Relaxed structures: Zr3TaCr8

In Zr3TaCr8, every Cr atom was replaced by V, Nb or Mo. Each began in the structure of Zr3TaCr8, and the atoms and the lattice relaxed within its symmetry.

Zr3TaCr8 (R3m), relaxed in PBEsol:
{"group": "R3m", "cell": {"a": 4.949, "c": 24.27}, "sites": [["Cr", "3a", 0, 0, 0.1869], ["Cr", "3a", 0, 0, 0.687], ["Cr", "9b", 0.0011, 0.5006, 0.938], ["Cr", "9b", 0.1668, 0.3335, 0.769], ["Ta", "3a", 0, 0, 0.3745], ["Zr", "3a", 0, 0, 0.4987], ["Zr", "3a", 0, 0, 0.8742], ["Zr", "3a", 0, 0, 0.9999]]}

Zr3TaCr8 (R3m), relaxed in HSE06:
{"group": "R3m", "cell": {"a": 4.956, "c": 24.304}, "sites": [["Cr", "3a", 0, 0, 0.3131], ["Cr", "3a", 0, 0, 0.813], ["Cr", "9b", 0.0002, 0.5001, 0.5643], ["Cr", "9b", 0.1671, 0.3343, 0.3953], ["Ta", "3a", 0, 0, 0.6255], ["Zr", "3a", 0, 0, 0.0002], ["Zr", "3a", 0, 0, 0.1258], ["Zr", "3a", 0, 0, 0.5012]]}

Zr3TaV8 (R3m), relaxed in PBEsol:
{"group": "R3m", "cell": {"a": 5.08, "c": 25.108}, "sites": [["Ta", "3a", 0, 0, 0.3742], ["V", "3a", 0, 0, 0.1859], ["V", "3a", 0, 0, 0.6875], ["V", "9b", 0.0036, 0.5018, 0.9393], ["V", "9b", 0.1679, 0.3359, 0.7679], ["Zr", "3a", 0, 0, 0.0005], ["Zr", "3a", 0, 0, 0.4981], ["Zr", "3a", 0, 0, 0.8745]]}

Zr3TaV8 (R3m), relaxed in HSE06:
{"group": "R3m", "cell": {"a": 5.008, "c": 26.292}, "sites": [["Ta", "3a", 0, 0, 0.3752], ["V", "3a", 0, 0, 0.1849], ["V", "3a", 0, 0, 0.6877], ["V", "9b", 0.0082, 0.5041, 0.9399], ["V", "9b", 0.1697, 0.3394, 0.7674], ["Zr", "3a", 0, 0, 0.0003], ["Zr", "3a", 0, 0, 0.4978], ["Zr", "3a", 0, 0, 0.8746]]}

Zr3TaNb8 (R3m), relaxed in PBEsol:
{"group": "R3m", "cell": {"a": 5.45, "c": 26.794}, "sites": [["Nb", "3a", 0, 0, 0.3127], ["Nb", "3a", 0, 0, 0.8137], ["Nb", "9b", 0.0012, 0.5006, 0.5645], ["Nb", "9b", 0.1675, 0.3349, 0.3949], ["Ta", "3a", 0, 0, 0.6254], ["Zr", "3a", 0, 0, 0.1258], ["Zr", "3a", 0, 0, 0.5019], ["Zr", "3a", 0, 0, 0.9995]]}

Zr3TaNb8 (R3m), relaxed in HSE06:
{"group": "R3m", "cell": {"a": 5.479, "c": 27.021}, "sites": [["Nb", "3a", 0, 0, 0.3125], ["Nb", "3a", 0, 0, 0.8141], ["Nb", "9b", 0.0018, 0.5009, 0.5649], ["Nb", "9b", 0.1677, 0.3353, 0.3944], ["Ta", "3a", 0, 0, 0.6255], ["Zr", "3a", 0, 0, 0.1258], ["Zr", "3a", 0, 0, 0.5024], ["Zr", "3a", 0, 0, 0.9992]]}

Zr3TaMo8 (R3m), relaxed in PBEsol:
{"group": "R3m", "cell": {"a": 5.294, "c": 25.969}, "sites": [["Mo", "3a", 0, 0, 0.313], ["Mo", "3a", 0, 0, 0.8131], ["Mo", "9b", 0.0001, 0.5001, 0.564], ["Mo", "9b", 0.167, 0.3341, 0.3956], ["Ta", "3a", 0, 0, 0.6254], ["Zr", "3a", 0, 0, 0.1258], ["Zr", "3a", 0, 0, 0.5014], ["Zr", "3a", 0, 0, 0]]}

Zr3TaMo8 (R3m), relaxed in HSE06:
{"group": "R3m", "cell": {"a": 5.314, "c": 26.06}, "sites": [["Mo", "3a", 0, 0, 0.187], ["Mo", "3a", 0, 0, 0.6869], ["Mo", "9b", 0.0006, 0.5003, 0.9377], ["Mo", "9b", 0.1667, 0.3335, 0.7693], ["Ta", "3a", 0, 0, 0.3746], ["Zr", "3a", 0, 0, 0.4987], ["Zr", "3a", 0, 0, 0.8742], ["Zr", "3a", 0, 0, 0]]}

Zr3TaNb8 (R3m), held on the lattice of Zr3TaCr8, relaxed in r2SCAN:
{"group": "R3m", "cell": {"a": 4.985, "c": 24.451}, "sites": [["Nb", "3a", 0, 0, 0.1865], ["Nb", "3a", 0, 0, 0.6872], ["Nb", "9b", 0.0005, 0.5003, 0.9374], ["Nb", "9b", 0.1668, 0.3337, 0.7697], ["Ta", "3a", 0, 0, 0.3746], ["Zr", "3a", 0, 0, 0.4989], ["Zr", "3a", 0, 0, 0.8743], ["Zr", "3a", 0, 0, 0.9998]]}

Zr3TaNb8 (R3m), held on the lattice of Zr3TaCr8, relaxed in PBEsol:
{"group": "R3m", "cell": {"a": 4.949, "c": 24.27}, "sites": [["Nb", "3a", 0, 0, 0.3129], ["Nb", "3a", 0, 0, 0.8134], ["Nb", "9b", 0.0003, 0.5001, 0.5636], ["Nb", "9b", 0.1669, 0.3338, 0.396], ["Ta", "3a", 0, 0, 0.6255], ["Zr", "3a", 0, 0, 0.0002], ["Zr", "3a", 0, 0, 0.1257], ["Zr", "3a", 0, 0, 0.501]]}

Zr3TaNb8 (R3m), held on the lattice of Zr3TaCr8, relaxed in HSE06:
{"group": "R3m", "cell": {"a": 4.957, "c": 24.303}, "sites": [["Nb", "3a", 0, 0, 0.1865], ["Nb", "3a", 0, 0, 0.6872], ["Nb", "9b", 0.0004, 0.5002, 0.9373], ["Nb", "9b", 0.1668, 0.3337, 0.7698], ["Ta", "3a", 0, 0, 0.3746], ["Zr", "3a", 0, 0, 0.4989], ["Zr", "3a", 0, 0, 0.8743], ["Zr", "3a", 0, 0, 0.9998]]}
